Relaxed structures: Fd-3m YNi2(111) on P-4m2 CdZnTe2(100) [zincblende (110)]

5 cells of YNi2(111) on 4 of CdZnTe2(100), with [1-21] along [010]; the film is strained by +1.9% and +1.7% in the plane and −1.2% along its normal. The learned potential PET-MAD placed the film on the substrate, for up to three pairs of terminations. DFT then relaxed up to 6 Å on each side of the interface, with the rest of the substrate held and the rest of the film rigid, and the same atoms of each slab alone.

The interface (20 Cd, 60 Ni, 40 Te, 30 Y and 20 Zn atoms), relaxed in r2SCAN+rVV10:
170
Lattice="-8.861 0 0 -4.4305 -12.7613 0 0 0 46.08" pbc="T T F"
Te -8.863 -11.117 6.619
Te -4.432 -11.117 6.619
Te -8.863 -4.736 6.619
Te -4.432 -4.736 6.619
Zn -11.08 -9.983 7.408
Zn -6.649 -9.983 7.408
Zn -6.649 -3.603 7.408
Zn -2.219 -3.603 7.408
Cd -8.86 -12.674 8.963
Cd -4.429 -12.674 8.963
Cd -8.86 -6.293 8.963
Cd -4.429 -6.293 8.963
Te -11.077 -8.044 9.133
Te -6.646 -8.044 9.133
Te -6.646 -1.663 9.133
Te -2.216 -1.663 9.133
Te -8.861 -11.034 11.288
Te -4.431 -11.034 11.288
Zn -11.076 -9.571 11.288
Zn -6.646 -9.571 11.288
Te -8.861 -4.653 11.288
Te -4.431 -4.653 11.288
Zn -6.646 -3.19 11.288
Zn -2.215 -3.19 11.288
Te -11.076 -8.108 13.503
Te -6.646 -8.108 13.503
Cd -8.861 -6.381 13.503
Cd -4.431 -6.381 13.503
Te -6.646 -1.727 13.503
Te -2.215 -1.727 13.503
Cd -4.431 0 13.503
Cd 0 0 13.503
Te -8.861 -11.034 15.718
Te -4.431 -11.034 15.718
Zn -11.076 -9.571 15.718
Zn -6.646 -9.571 15.718
Te -8.861 -4.653 15.718
Te -4.431 -4.653 15.718
Zn -6.646 -3.19 15.718
Zn -2.215 -3.19 15.718
Te -11.076 -8.108 17.933
Te -6.646 -8.108 17.933
Cd -8.861 -6.381 17.933
Cd -4.431 -6.381 17.933
Te -6.646 -1.727 17.933
Te -2.215 -1.727 17.933
Cd -4.431 0 17.933
Cd 0 0 17.933
Te -8.861 -11.034 20.149
Te -4.431 -11.034 20.149
Zn -11.076 -9.571 20.149
Zn -6.646 -9.571 20.149
Te -8.861 -4.653 20.149
Te -4.431 -4.653 20.149
Zn -6.646 -3.19 20.149
Zn -2.215 -3.19 20.149
Te -6.704 -1.598 22.234
Te -6.63 -8.103 22.294
Te -11.085 -8.028 22.251
Te -2.189 -1.625 22.283
Cd -8.876 -12.719 22.42
Cd -8.842 -6.338 22.442
Cd -4.447 -6.324 22.438
Cd -4.444 -12.571 22.56
Zn -6.705 -3.345 24.147
Zn -2.244 -3.31 24.306
Zn -6.552 -9.707 24.386
Zn -11.115 -9.457 24.405
Te -8.884 -4.705 24.713
Te -4.49 -4.64 24.679
Te -8.901 -10.992 24.75
Te -4.298 -11.028 25.017
Te -6.716 -7.744 26.209
Te -2.196 -1.286 26.205
Te -11.11 -7.282 26.255
Te -6.734 -1.917 26.38
Y -9.576 -9.538 27.445
Cd -5.591 -5.518 27.705
Cd -10.101 -3.577 27.738
Cd -9.812 -12.584 27.754
Cd -6.177 -10.981 27.857
Y -8.708 -6.161 28.023
Y -4.279 -2.882 28.014
Ni -11.956 -10.994 28.125
Ni -2.893 -5.738 28.204
Ni -7.335 -3.49 28.248
Y -4.29 -8.373 28.292
Y -8.755 -0.814 28.298
Ni -7.283 -8.693 28.39
Ni -2.942 -0.474 28.441
Ni -11.123 -12.367 30.042
Ni -11.063 -9.654 29.967
Ni -4.31 -10.956 30.141
Ni -8.898 -8.34 30.05
Ni -11.016 -7.162 30.057
Ni -6.591 -7.197 30.139
Ni -4.417 -5.968 30.07
Ni -6.604 -4.731 30.085
Ni -2.153 -4.568 30.07
Ni -8.853 -3.345 30.094
Ni -6.638 -2.136 30.131
Ni -2.125 -2.063 30.113
Ni -4.509 -1.007 30.09
Ni -6.262 -12.304 30.22
Ni -6.35 -9.735 30.212
Y -8.698 -11.085 30.438
Y -8.785 -5.9 31.435
Y -4.343 -3.402 31.42
Y -4.346 -8.437 31.605
Y -8.758 -0.842 31.611
Ni -10.28 -8.462 32.035
Ni -5.83 -5.941 32.116
Ni -1.415 -3.358 32.115
Ni -5.857 -0.833 32.078
Ni -5.719 -11.015 32.176
Y -11.488 -11.022 32.477
Y -7.423 -8.648 32.495
Y -2.853 -5.888 32.531
Y -7.28 -3.416 32.542
Y -2.968 -0.685 32.493
Ni -9.513 -12.306 34.081
Ni -5.082 -12.306 34.087
Ni -7.301 -11.025 34.087
Ni -9.513 -9.753 34.087
Ni -5.082 -9.754 34.081
Ni -11.731 -8.473 34.087
Ni -9.513 -7.201 34.081
Ni -5.082 -7.201 34.087
Ni -7.301 -5.92 34.087
Ni -9.513 -4.649 34.087
Ni -5.082 -4.649 34.081
Ni -2.87 -3.368 34.087
Ni -9.513 -2.097 34.081
Ni -5.082 -2.097 34.087
Ni -7.301 -0.816 34.087
Y -11.731 -11.027 35.612
Y -7.3 -8.475 35.612
Y -2.87 -5.923 35.612
Y -7.3 -3.37 35.612
Y -2.87 -0.818 35.612
Ni -8.776 -11.028 36.099
Ni -4.346 -8.476 36.099
Ni -8.776 -5.923 36.099
Ni -4.346 -3.371 36.099
Ni -8.776 -0.819 36.099
Y -5.819 -11.027 36.552
Y -10.25 -8.474 36.552
Y -5.819 -5.922 36.552
Y -1.389 -3.37 36.552
Y -5.819 -0.817 36.552
Ni -12.467 -12.306 38.088
Ni -8.034 -12.301 38.089
Ni -10.251 -11.029 38.092
Ni -8.037 -9.754 38.088
Ni -3.604 -9.748 38.089
Ni -5.821 -8.477 38.092
Ni -8.034 -7.196 38.089
Ni -3.607 -7.202 38.088
Ni -10.251 -5.924 38.092
Ni -8.037 -4.65 38.088
Ni -3.604 -4.644 38.089
Ni -5.821 -3.372 38.092
Ni -8.034 -2.092 38.089
Ni -3.607 -2.098 38.088
Ni -1.39 -0.82 38.092
Y -5.808 -11.027 39.58
Y -10.239 -8.475 39.58
Y -5.808 -5.923 39.58
Y -1.378 -3.371 39.58
Y -5.808 -0.818 39.58

The strained slab of Fd-3m YNi2(111) alone (60 Ni and 30 Y atoms), relaxed in r2SCAN+rVV10:
90
Lattice="-8.861 0 0 -4.4305 -12.7613 0 0 0 25.6" pbc="T T F"
Y -10.433 -8.287 6.806
Ni -2.926 -5.915 7.437
Ni -11.727 -10.616 7.482
Ni -7.749 -8.276 7.534
Y -4.895 -8.08 7.542
Ni -7.399 -3.151 7.493
Y -8.776 -5.409 7.563
Y -4.45 -3.323 7.585
Y -8.96 -0.78 7.592
Ni -3.029 -0.685 7.564
Y -8.916 -10.94 8.343
Ni -11.261 -12.326 9.162
Ni -6.446 -12.089 9.19
Ni -4.414 -10.804 9.228
Ni -6.543 -9.614 9.193
Ni -4.664 -0.866 9.206
Ni -11.236 -9.335 9.271
Ni -9.111 -8.12 9.298
Ni -6.765 -6.989 9.298
Ni -11.205 -6.941 9.349
Ni -4.546 -5.718 9.27
Ni -6.68 -4.488 9.313
Ni -2.297 -4.433 9.269
Ni -8.982 -3.181 9.323
Ni -6.779 -1.974 9.33
Ni -2.28 -1.935 9.313
Y -4.578 -8.317 10.808
Y -8.891 -5.776 10.797
Y -4.448 -3.13 10.806
Y -8.99 -0.587 10.832
Ni -6.048 -0.713 11.248
Ni -5.815 -10.838 11.25
Ni -10.494 -8.19 11.3
Ni -5.989 -5.765 11.298
Ni -1.566 -3.171 11.3
Y -11.362 -10.847 11.511
Y -7.743 -8.807 11.516
Y -3.32 -0.098 11.478
Y -3.037 -5.721 11.744
Y -7.463 -3.189 11.753
Ni -9.678 -12.116 13.271
Ni -5.248 -12.116 13.276
Ni -7.466 -10.835 13.276
Ni -9.678 -9.564 13.276
Ni -5.248 -9.564 13.271
Ni -3.035 -8.283 13.276
Ni -9.678 -7.012 13.271
Ni -5.248 -7.012 13.276
Ni -7.466 -5.731 13.276
Ni -9.678 -4.459 13.276
Ni -5.248 -4.46 13.271
Ni -3.035 -3.179 13.276
Ni -5.248 -1.907 13.276
Ni -0.817 -1.907 13.271
Ni -7.466 -0.626 13.276
Y -11.896 -10.838 14.801
Y -7.465 -8.285 14.801
Y -3.035 -5.733 14.801
Y -7.465 -3.181 14.801
Y -3.035 -0.629 14.801
Ni -8.941 -10.838 15.288
Ni -4.511 -8.286 15.288
Ni -8.941 -5.734 15.288
Ni -4.511 -3.182 15.288
Ni -8.941 -0.629 15.288
Y -5.984 -10.837 15.741
Y -10.415 -8.285 15.741
Y -5.984 -5.732 15.741
Y -1.554 -3.18 15.741
Y -5.984 -0.628 15.741
Ni -12.633 -12.117 17.278
Ni -8.199 -12.111 17.279
Ni -10.416 -10.839 17.281
Ni -8.202 -9.565 17.278
Ni -3.769 -9.559 17.279
Ni -5.986 -8.287 17.281
Ni -8.199 -7.007 17.279
Ni -3.772 -7.012 17.278
Ni -10.416 -5.735 17.281
Ni -8.202 -4.46 17.278
Ni -3.769 -4.454 17.279
Ni -5.986 -3.183 17.281
Ni -8.199 -1.902 17.279
Ni -3.772 -1.908 17.278
Ni -1.555 -0.63 17.281
Y -5.973 -10.838 18.769
Y -10.404 -8.286 18.769
Y -5.973 -5.733 18.769
Y -1.543 -3.181 18.769
Y -5.973 -0.629 18.769

The interface (20 Cd, 60 Ni, 40 Te, 30 Y and 20 Zn atoms), relaxed in r2SCAN+rVV10:
170
Lattice="-8.861 0 0 -4.4305 -12.7613 0 0 0 48" pbc="T T F"
Te -11.08 -8.296 7.373
Te -6.65 -8.296 7.373
Te -6.65 -1.916 7.373
Te -2.219 -1.916 7.373
Cd -8.865 -6.842 8.092
Cd -4.434 -6.842 8.092
Cd -8.865 -0.461 8.092
Cd -4.434 -0.461 8.092
Te -8.864 -11.014 9.738
Te -4.434 -11.014 9.738
Zn -11.079 -9.532 9.678
Zn -6.648 -9.532 9.678
Te -8.864 -4.633 9.738
Te -4.434 -4.633 9.738
Zn -6.648 -3.151 9.678
Zn -2.218 -3.151 9.678
Te -11.076 -8.108 11.942
Te -6.646 -8.108 11.942
Cd -8.861 -6.381 11.942
Cd -4.431 -6.381 11.942
Te -6.646 -1.727 11.942
Te -2.215 -1.727 11.942
Cd -4.431 0 11.942
Cd 0 0 11.942
Te -8.861 -11.034 14.157
Te -4.431 -11.034 14.157
Zn -11.076 -9.571 14.157
Zn -6.646 -9.571 14.157
Te -8.861 -4.653 14.157
Te -4.431 -4.653 14.157
Zn -6.646 -3.19 14.157
Zn -2.215 -3.19 14.157
Te -11.076 -8.108 16.372
Te -6.646 -8.108 16.372
Cd -8.861 -6.381 16.372
Cd -4.431 -6.381 16.372
Te -6.646 -1.727 16.372
Te -2.215 -1.727 16.372
Cd -4.431 0 16.372
Cd 0 0 16.372
Te -8.861 -11.034 18.588
Te -4.431 -11.034 18.588
Zn -11.076 -9.571 18.588
Zn -6.646 -9.571 18.588
Te -8.861 -4.653 18.588
Te -4.431 -4.653 18.588
Zn -6.646 -3.19 18.588
Zn -2.215 -3.19 18.588
Te -11.076 -8.108 20.803
Te -6.646 -8.108 20.803
Cd -8.861 -6.381 20.803
Cd -4.431 -6.381 20.803
Te -6.646 -1.727 20.803
Te -2.215 -1.727 20.803
Cd -4.431 0 20.803
Cd 0 0 20.803
Zn -6.549 -3.317 22.91
Te -4.491 -11.061 23.034
Te -8.854 -10.957 22.958
Zn -11.137 -9.634 22.962
Te -8.818 -4.655 22.983
Zn -6.64 -9.503 23.067
Te -4.351 -4.74 23.096
Zn -2.181 -3.17 23.08
Cd -8.685 -6.544 25.038
Te -6.635 -1.693 24.963
Cd -4.372 -0.02 25.02
Te -11.039 -8.117 25.123
Cd -0.151 -0.16 25.149
Cd -4.494 -6.442 25.344
Te -2.309 -1.869 25.407
Te -6.568 -8.32 25.48
Te -9.083 -4.622 27.091
Zn -5.887 -2.345 27.329
Te -12.652 -11.434 27.413
Zn -9.962 -8.955 27.35
Te -8.173 -11.532 27.537
Te -4.784 -5.176 27.952
Y -7.458 -7.186 28.53
Y -2.329 -1.527 28.847
Y -10.959 -6.309 28.935
Zn -11.648 -9.375 29.197
Zn -7.792 -2.412 29.183
Y -10.397 -12.623 29.337
Y -5.926 -10.351 29.33
Ni -9.059 -9.871 29.258
Ni -4.835 -2.709 29.331
Ni -0.039 -0.111 29.326
Ni -4.639 -7.486 29.352
Ni -8.703 -4.808 29.469
Y -6.043 -4.976 30.841
Ni -6.101 -12.62 31.132
Ni -8.283 -11.398 31.114
Ni -8.226 -8.872 31.145
Ni -6.171 -7.725 31.116
Ni -8.308 -6.462 31.122
Ni -3.575 -3.742 31.055
Ni -3.902 -1.174 31.106
Ni -12.721 -11.366 31.168
Ni -10.512 -10.221 31.194
Ni -3.942 -8.863 31.176
Ni -3.673 -6.271 31.212
Ni -10.346 -5.008 31.225
Ni -6.163 -2.239 31.192
Ni -8.323 -3.536 31.308
Ni -8.292 -1.145 31.26
Y -10.518 -7.603 32.402
Y -1.686 -2.427 32.467
Y -10.448 -12.656 32.648
Y -6.042 -10.087 32.619
Ni -7.557 -12.688 33.121
Ni -2.964 -4.999 33.146
Ni -11.989 -10.066 33.17
Ni -7.551 -7.611 33.15
Ni -7.547 -2.366 33.229
Y -4.739 -7.223 33.516
Y -8.669 -5.02 33.525
Y -4.743 -2.817 33.465
Y -4.583 -12.662 33.627
Y -9.002 -10.089 33.614
Ni -9.006 -12.648 35.147
Ni -11.218 -11.376 35.146
Ni -6.787 -11.376 35.141
Ni -4.575 -10.096 35.147
Ni -11.218 -8.824 35.141
Ni -6.787 -8.824 35.146
Ni -9.006 -7.543 35.147
Ni -6.787 -6.272 35.141
Ni -2.357 -6.272 35.146
Ni -4.575 -4.991 35.147
Ni -6.787 -3.72 35.146
Ni -2.357 -3.72 35.141
Ni -9.005 -2.439 35.147
Ni -6.787 -1.167 35.141
Ni -2.357 -1.167 35.146
Y -4.574 -12.65 36.671
Y -9.005 -10.098 36.671
Y -4.574 -7.546 36.671
Y -9.005 -4.993 36.671
Y -4.574 -2.441 36.671
Ni -10.481 -12.651 37.158
Ni -6.05 -10.098 37.158
Ni -10.481 -7.546 37.158
Ni -6.05 -4.994 37.158
Ni -1.62 -2.442 37.158
Y -7.524 -12.649 37.611
Y -11.954 -10.097 37.611
Y -7.524 -7.545 37.611
Y -3.093 -4.993 37.611
Y -7.524 -2.441 37.611
Ni -9.742 -11.377 39.148
Ni -5.308 -11.371 39.149
Ni -9.739 -8.819 39.149
Ni -5.311 -8.825 39.148
Ni -9.742 -6.273 39.148
Ni -5.308 -6.267 39.149
Ni -9.739 -3.715 39.149
Ni -5.311 -3.72 39.148
Ni -5.308 -1.162 39.149
Ni -0.881 -1.168 39.148
Ni -11.956 -12.652 39.151
Ni -7.525 -10.1 39.151
Ni -3.095 -7.547 39.151
Ni -7.525 -4.995 39.151
Ni -3.095 -2.443 39.151
Y -7.513 -12.65 40.639
Y -11.944 -10.098 40.639
Y -7.513 -7.546 40.639
Y -3.083 -4.994 40.639
Y -7.513 -2.441 40.639

The interface (20 Cd, 60 Ni, 40 Te, 30 Y and 20 Zn atoms), relaxed in r2SCAN+rVV10:
170
Lattice="-8.861 0 0 -4.4305 -12.7613 0 0 0 46.08" pbc="T T F"
Te -11.08 -8.296 6.8
Te -6.65 -8.296 6.8
Te -6.65 -1.916 6.8
Te -2.219 -1.916 6.8
Cd -8.865 -6.842 7.519
Cd -4.434 -6.842 7.519
Cd -8.865 -0.461 7.519
Cd -4.434 -0.461 7.519
Zn -11.079 -9.532 9.106
Zn -6.648 -9.532 9.106
Zn -6.648 -3.151 9.106
Zn -2.218 -3.151 9.106
Te -8.864 -11.014 9.165
Te -4.434 -11.014 9.165
Te -8.864 -4.633 9.165
Te -4.434 -4.633 9.165
Te -11.076 -8.108 11.369
Te -6.646 -8.108 11.369
Cd -8.861 -6.381 11.369
Cd -4.431 -6.381 11.369
Te -6.646 -1.727 11.369
Te -2.215 -1.727 11.369
Cd -4.431 0 11.369
Cd 0 0 11.369
Te -8.861 -11.034 13.584
Te -4.431 -11.034 13.584
Zn -11.076 -9.571 13.584
Zn -6.646 -9.571 13.584
Te -8.861 -4.653 13.584
Te -4.431 -4.653 13.584
Zn -6.646 -3.19 13.584
Zn -2.215 -3.19 13.584
Te -11.076 -8.108 15.799
Te -6.646 -8.108 15.799
Cd -8.861 -6.381 15.799
Cd -4.431 -6.381 15.799
Te -6.646 -1.727 15.799
Te -2.215 -1.727 15.799
Cd -4.431 0 15.799
Cd 0 0 15.799
Te -8.861 -11.034 18.015
Te -4.431 -11.034 18.015
Zn -11.076 -9.571 18.015
Zn -6.646 -9.571 18.015
Te -8.861 -4.653 18.015
Te -4.431 -4.653 18.015
Zn -6.646 -3.19 18.015
Zn -2.215 -3.19 18.015
Te -11.076 -8.108 20.23
Te -6.646 -8.108 20.23
Cd -8.861 -6.381 20.23
Cd -4.431 -6.381 20.23
Te -6.646 -1.727 20.23
Te -2.215 -1.727 20.23
Cd -4.431 0 20.23
Cd 0 0 20.23
Zn -11.079 -9.6 22.417
Zn -6.72 -9.62 22.385
Te -4.304 -4.667 22.417
Te -8.825 -4.564 22.366
Zn -6.511 -3.222 22.413
Te -8.901 -11.082 22.494
Te -4.45 -11.034 22.508
Zn -2.175 -3.102 22.464
Te -6.734 -8.011 24.467
Cd -9.082 -6.338 24.463
Cd -8.73 -0.278 24.481
Cd -4.448 -6.354 24.608
Te -6.441 -1.909 24.647
Cd -8.818 -12.725 24.81
Te -2.19 -1.81 24.757
Te -11.162 -8.296 24.898
Zn -4.777 -9.722 25.491
Te -8.466 -10.762 26.983
Te -8.529 -5.216 27.005
Te -5.062 -5.413 27.276
Te -8.198 -0.057 27.339
Y -2.3 -6.422 27.586
Zn -3.695 -3.039 27.647
Zn -5.379 -10.427 27.716
Y -11.303 -10.069 27.703
Zn -1.156 -3.127 27.723
Y -6.704 -2.717 27.749
Y -7.014 -7.95 27.754
Y -2.47 -0.43 27.807
Ni -9.011 -1.561 29.434
Ni -4.646 -11.797 29.538
Ni -9.03 -11.731 29.487
Ni -6.903 -10.434 29.519
Ni -9.061 -9.181 29.506
Ni -4.575 -9.118 29.502
Ni -8.989 -6.658 29.506
Ni -4.585 -6.705 29.493
Ni -4.601 -1.566 29.468
Ni -6.779 -0.294 29.534
Ni -11.257 -7.998 29.579
Ni -6.814 -5.413 29.564
Ni -8.906 -4.128 29.59
Ni -4.665 -4.108 29.599
Ni -2.419 -2.762 29.641
Y -11.26 -10.522 30.937
Y -2.381 -5.342 30.862
Y -6.817 -7.937 30.975
Y -6.8 -2.796 30.962
Y -2.397 -0.255 30.985
Ni -8.314 -10.472 31.516
Ni -3.874 -7.906 31.512
Ni -8.274 -5.399 31.537
Ni -3.868 -2.816 31.545
Ni -8.3 -0.285 31.515
Y -5.34 -10.486 31.959
Y -9.755 -7.918 31.967
Y -5.326 -5.372 32.002
Y -9.738 -2.82 31.972
Y -5.331 -0.251 31.969
Ni -11.981 -11.757 33.508
Ni -7.551 -11.757 33.514
Ni -9.769 -10.476 33.514
Ni -11.981 -9.204 33.514
Ni -7.551 -9.204 33.508
Ni -5.338 -7.924 33.514
Ni -7.551 -6.652 33.514
Ni -3.12 -6.652 33.508
Ni -9.769 -5.372 33.514
Ni -7.551 -4.1 33.508
Ni -3.12 -4.1 33.514
Ni -5.338 -2.819 33.514
Ni -7.551 -1.548 33.514
Ni -3.12 -1.548 33.508
Ni -0.908 -0.267 33.514
Y -5.336 -10.48 35.056
Y -9.766 -7.928 35.056
Y -5.336 -5.375 35.056
Y -9.766 -2.823 35.056
Y -5.336 -0.271 35.056
Ni -11.244 -10.48 35.503
Ni -6.814 -7.928 35.503
Ni -2.383 -5.375 35.503
Ni -6.814 -2.823 35.503
Ni -2.383 -0.271 35.503
Y -8.288 -10.48 36.04
Y -3.857 -7.928 36.04
Y -8.288 -5.375 36.04
Y -3.857 -2.823 36.04
Y -8.288 -0.271 36.04
Ni -6.089 -11.777 37.508
Ni -10.518 -11.732 37.509
Ni -3.833 -10.48 37.508
Ni -10.519 -9.225 37.508
Ni -6.088 -9.18 37.509
Ni -8.263 -7.928 37.508
Ni -6.089 -6.673 37.508
Ni -10.518 -6.627 37.509
Ni -3.833 -5.375 37.508
Ni -6.088 -4.075 37.509
Ni -1.658 -4.12 37.508
Ni -8.263 -2.823 37.508
Ni -6.089 -1.568 37.508
Ni -1.657 -1.523 37.509
Ni -3.833 -0.271 37.508
Y -8.289 -10.481 39.206
Y -3.859 -7.928 39.206
Y -8.289 -5.376 39.206
Y -3.859 -2.824 39.206
Y -8.289 -0.272 39.206
Ni -5.327 -10.475 39.312
Ni -9.758 -7.923 39.312
Ni -5.327 -5.371 39.312
Ni -9.758 -2.818 39.312
Ni -5.327 -0.266 39.312

The strained slab of Fd-3m YNi2(111) alone (60 Ni and 30 Y atoms), relaxed in r2SCAN+rVV10:
90
Lattice="-8.861 0 0 -4.4305 -12.7613 0 0 0 25.6" pbc="T T F"
Y -11.317 -10.444 7.189
Y -6.774 -7.909 7.2
Y -2.376 -5.445 7.202
Y -6.819 -2.736 7.2
Y -2.31 -0.186 7.199
Ni -9.017 -11.745 8.683
Ni -4.59 -11.728 8.688
Ni -6.795 -10.452 8.691
Ni -9.017 -9.167 8.687
Ni -4.597 -9.183 8.683
Ni -11.227 -7.908 8.675
Ni -9.024 -6.633 8.675
Ni -4.592 -6.625 8.683
Ni -6.79 -5.35 8.688
Ni -9.015 -4.064 8.685
Ni -4.588 -4.09 8.683
Ni -2.357 -2.801 8.691
Ni -9.024 -1.525 8.679
Ni -4.591 -1.518 8.68
Ni -6.795 -0.243 8.674
Y -11.231 -10.456 10.217
Y -6.807 -7.89 10.219
Y -2.373 -5.34 10.216
Y -6.804 -2.805 10.215
Y -2.381 -0.261 10.214
Ni -3.851 -2.802 10.649
Ni -8.282 -10.458 10.658
Ni -3.847 -7.906 10.654
Ni -8.281 -5.352 10.65
Ni -8.277 -0.248 10.654
Y -5.337 -10.457 11.154
Y -9.755 -7.898 11.153
Y -5.317 -5.347 11.161
Y -9.749 -2.799 11.162
Y -5.325 -0.251 11.153
Ni -11.972 -11.733 12.68
Ni -7.541 -11.733 12.685
Ni -9.76 -10.453 12.685
Ni -11.972 -9.181 12.685
Ni -7.541 -9.181 12.68
Ni -5.329 -7.9 12.685
Ni -7.541 -6.629 12.685
Ni -3.111 -6.629 12.68
Ni -9.76 -5.348 12.685
Ni -7.541 -4.077 12.68
Ni -3.111 -4.077 12.685
Ni -5.329 -2.796 12.685
Ni -7.541 -1.524 12.685
Ni -3.111 -1.524 12.68
Ni -0.899 -0.244 12.685
Y -5.327 -10.457 14.228
Y -9.757 -7.904 14.228
Y -5.327 -5.352 14.228
Y -9.757 -2.8 14.228
Y -5.327 -0.247 14.228
Ni -11.235 -10.456 14.674
Ni -6.804 -7.904 14.674
Ni -2.374 -5.352 14.674
Ni -6.804 -2.8 14.674
Ni -2.374 -0.247 14.674
Y -8.278 -10.456 15.211
Y -3.848 -7.904 15.211
Y -8.278 -5.352 15.211
Y -3.848 -2.8 15.211
Y -8.278 -0.247 15.211
Ni -6.08 -11.754 16.679
Ni -10.509 -11.708 16.68
Ni -3.824 -10.456 16.679
Ni -10.51 -9.201 16.679
Ni -6.079 -9.156 16.68
Ni -8.254 -7.904 16.679
Ni -10.509 -6.604 16.68
Ni -6.08 -6.649 16.679
Ni -3.824 -5.352 16.679
Ni -6.079 -4.052 16.68
Ni -1.649 -4.097 16.679
Ni -8.254 -2.8 16.679
Ni -6.08 -1.545 16.679
Ni -1.648 -1.499 16.68
Ni -3.824 -0.247 16.679
Y -8.28 -10.457 18.377
Y -3.849 -7.905 18.377
Y -8.28 -5.353 18.377
Y -3.849 -2.8 18.377
Y -8.28 -0.248 18.377
Ni -5.318 -10.452 18.483
Ni -9.749 -7.899 18.483
Ni -5.318 -5.347 18.483
Ni -9.749 -2.795 18.483
Ni -5.318 -0.243 18.483
